Relaxed surfaces of In2Hf5B8 (P-6m2)

Miller indices refer to the conventional cell with roughly a = 3.2 Å, c = 43.4 Å. A slab's termination, or an adsorbate's site, needn't be the most stable one. Unless it was free, the lattice is the bulk crystal's, which may come from another functional.

A (10-12) slab (64 B, 40 Hf and 16 In atoms), relaxed in r2SCAN with the first 49 atoms held:
120
Lattice="3.1578 0 0 0 43.9779 0 0 0 27.1304" pbc="T T F"
Hf 1.579 30.21 11.324
Hf 0 8.629 11.376
In 0 24.2 11.49
B 0 38.934 11.499
B 1.579 3.353 11.633
Hf 0 12.067 11.807
Hf 1.579 33.649 11.755
B 0 28.373 12.013
B 1.579 6.797 12.065
Hf 0 15.451 12.231
Hf 1.579 37.093 12.187
B 0 31.819 12.445
B 0 3.23 12.536
B 1.579 10.232 12.495
Hf 1.579 40.467 12.61
B 1.579 13.677 12.927
B 1.579 28.25 12.916
B 0 35.254 12.875
B 0 6.682 12.969
Hf 1.579 1.47 13.234
B 1.579 31.704 13.349
B 0 38.698 13.307
B 0 10.12 13.4
In 1.579 17.851 13.45
Hf 0 26.486 13.614
Hf 1.579 4.845 13.657
B 0 13.574 13.833
In 1.579 20.855 13.827
B 1.579 35.142 13.78
In 0 42.844 13.827
Hf 0 29.87 14.038
Hf 1.579 8.289 14.089
In 1.579 23.86 14.203
B 1.579 38.594 14.213
B 0 3.013 14.346
Hf 1.579 11.727 14.52
Hf 0 33.309 14.469
B 1.579 28.033 14.726
B 0 6.456 14.778
Hf 1.579 15.111 14.944
Hf 0 36.753 14.901
B 1.579 2.889 15.25
B 0 9.892 15.209
B 1.579 31.479 15.158
Hf 0 40.127 15.324
B 0 13.337 15.641
B 0 27.91 15.63
B 1.579 34.914 15.589
B 1.579 6.342 15.682
B 1.579 14.254 7.822
B 0 39.271 8.205
B 0 14.2 8.344
B 1.579 39.222 8.726
Hf 1.579 8.899 8.751
Hf 1.579 12.364 9.127
Hf 0 33.898 9.136
B 0 3.608 9.253
B 0 7.265 9.407
Hf 1.579 15.765 9.515
Hf 0 37.386 9.512
B 1.579 28.608 9.642
B 1.579 3.55 9.761
B 0 10.536 9.786
B 1.579 32.266 9.799
Hf 0 40.78 9.892
B 1.579 7.049 10.206
B 0 14.005 10.21
B 0 28.552 10.15
B 1.579 35.554 10.163
In 0 18.225 10.497
Hf 0 1.76 10.561
B 0 32.052 10.599
B 1.579 39.03 10.593
B 1.579 10.428 10.675
Hf 0 5.237 10.91
In 1.579 43.171 10.942
Hf 1.579 26.755 10.956
B 1.579 13.888 11.104
B 0 35.447 11.053
In 0 21.148 11.205
Hf 0 1.124 15.986
B 0 31.348 16.05
B 1.579 38.376 16.025
B 1.579 9.775 16.118
In 0 17.528 16.215
Hf 0 4.478 16.32
Hf 1.579 26.143 16.362
B 1.579 13.248 16.537
In 0 20.536 16.499
B 0 34.792 16.497
In 1.579 42.501 16.601
Hf 1.579 29.499 16.697
Hf 0 7.902 16.837
B 0 38.271 16.918
In 0 23.505 16.999
B 1.579 2.696 17.07
Hf 0 11.434 17.173
Hf 1.579 32.917 17.214
B 0 27.714 17.445
B 1.579 6.084 17.529
Hf 1.579 36.454 17.548
Hf 0 14.815 17.607
B 0 31.101 17.907
B 0 2.588 17.961
B 1.579 9.59 17.993
Hf 1.579 39.796 18.015
B 0 5.872 18.313
B 1.579 27.606 18.341
B 0 34.607 18.367
B 0 9.53 18.5
Hf 1.579 0.847 18.678
B 1.579 30.887 18.692
B 1.579 34.549 18.875
Hf 1.579 4.217 18.975
In 1.579 17.134 19.002
Hf 0 25.839 19.029
In 1.579 20.214 19.298
In 0 42.188 19.304
Hf 0 29.234 19.352
In 1.579 23.251 19.797

A (10-11) slab (64 B, 40 Hf and 16 In atoms), relaxed in r2SCAN with the first 54 atoms held:
120
Lattice="3.1578 0 0 1.5789 43.7221 0 0 0 28.1662" pbc="T T F"
Hf 3.158 9.021 11.724
B 3.158 39.152 11.785
Hf 3.158 12.48 11.94
B 1.579 28.701 12.044
In 3.158 43.323 12.047
Hf 3.158 15.884 12.154
B 1.579 3.772 12.308
B 1.579 32.174 12.261
B 1.579 7.235 12.525
B 1.579 35.633 12.478
B 1.579 10.691 12.742
B 1.579 39.105 12.696
Hf 3.158 26.983 12.849
B 1.579 14.156 12.959
Hf 3.158 30.387 13.063
B 3.158 3.705 13.217
In 1.579 18.355 13.222
Hf 3.158 33.846 13.279
B 3.158 7.177 13.435
In 1.579 21.376 13.411
Hf 3.158 37.31 13.496
In 1.579 24.398 13.601
B 3.158 10.636 13.652
Hf 3.158 40.704 13.709
B 3.158 14.109 13.869
B 1.579 28.596 13.864
Hf 1.579 1.992 14.023
B 1.579 32.062 14.081
Hf 1.579 5.386 14.236
B 1.579 35.517 14.298
Hf 1.579 8.85 14.453
B 1.579 38.981 14.515
Hf 1.579 12.309 14.67
B 3.158 28.53 14.773
In 1.579 43.152 14.776
Hf 1.579 15.713 14.883
B 3.158 3.601 15.037
B 3.158 32.003 14.991
B 3.158 35.462 15.207
B 3.158 7.064 15.254
B 3.158 38.934 15.425
B 3.158 10.52 15.471
Hf 1.579 26.812 15.579
B 3.158 13.985 15.688
Hf 1.579 30.216 15.792
B 1.579 3.534 15.947
In 3.158 18.183 15.951
Hf 1.579 33.674 16.009
In 3.158 21.205 16.141
B 1.579 7.006 16.164
Hf 1.579 37.139 16.226
In 3.158 24.227 16.33
B 1.579 10.465 16.381
Hf 1.579 40.533 16.439
B 1.579 14.423 7.832
B 3.158 14.4 8.355
B 1.579 28.94 8.751
Hf 1.579 9.129 9.087
Hf 1.579 12.613 9.247
B 3.158 28.909 9.272
Hf 1.579 16.037 9.43
B 1.579 39.292 9.401
B 3.158 7.538 9.844
B 3.158 3.869 9.917
B 3.158 39.255 9.917
B 3.158 10.827 10.018
Hf 1.579 27.145 10.139
B 3.158 14.318 10.227
In 3.157 18.567 10.243
B 1.579 3.846 10.426
Hf 1.579 30.572 10.383
In 3.157 24.537 10.627
B 1.579 7.371 10.654
Hf 1.579 34.011 10.662
In 3.157 21.528 10.771
Hf 1.579 37.462 10.812
B 1.579 10.774 10.912
Hf 1.579 40.887 11.003
B 1.579 14.255 11.128
B 3.158 28.772 11.141
Hf 3.158 2.111 11.341
B 3.158 32.254 11.364
Hf 3.158 5.604 11.467
B 3.158 35.669 11.578
B 1.579 13.952 16.588
B 3.158 28.404 16.589
Hf 3.158 1.817 16.791
B 3.158 31.869 16.827
Hf 3.158 5.186 16.917
B 3.158 35.365 17.046
Hf 3.158 8.636 17.218
B 3.158 38.828 17.248
Hf 3.158 12.182 17.335
B 1.579 28.339 17.487
Hf 3.158 15.581 17.557
In 3.158 42.982 17.574
B 1.579 31.804 17.727
B 1.579 3.453 17.776
B 1.579 35.313 17.945
B 1.579 6.864 18.024
B 1.579 38.784 18.144
Hf 3.158 26.599 18.249
B 1.579 10.393 18.267
Hf 3.158 29.996 18.457
B 3.158 3.401 18.672
B 3.158 6.702 18.818
B 3.158 10.364 18.777
In 1.58 17.98 18.774
Hf 3.158 33.501 18.753
In 1.579 21.026 18.936
Hf 3.158 37.013 18.896
Hf 3.158 40.373 19.147
In 1.578 24.069 19.159
Hf 1.579 1.709 19.496
Hf 1.579 5.09 19.582
B 1.579 31.628 19.602
B 1.579 35.252 19.828
B 3.158 31.625 20.121
B 3.158 35.19 20.346
In 1.579 42.838 20.289
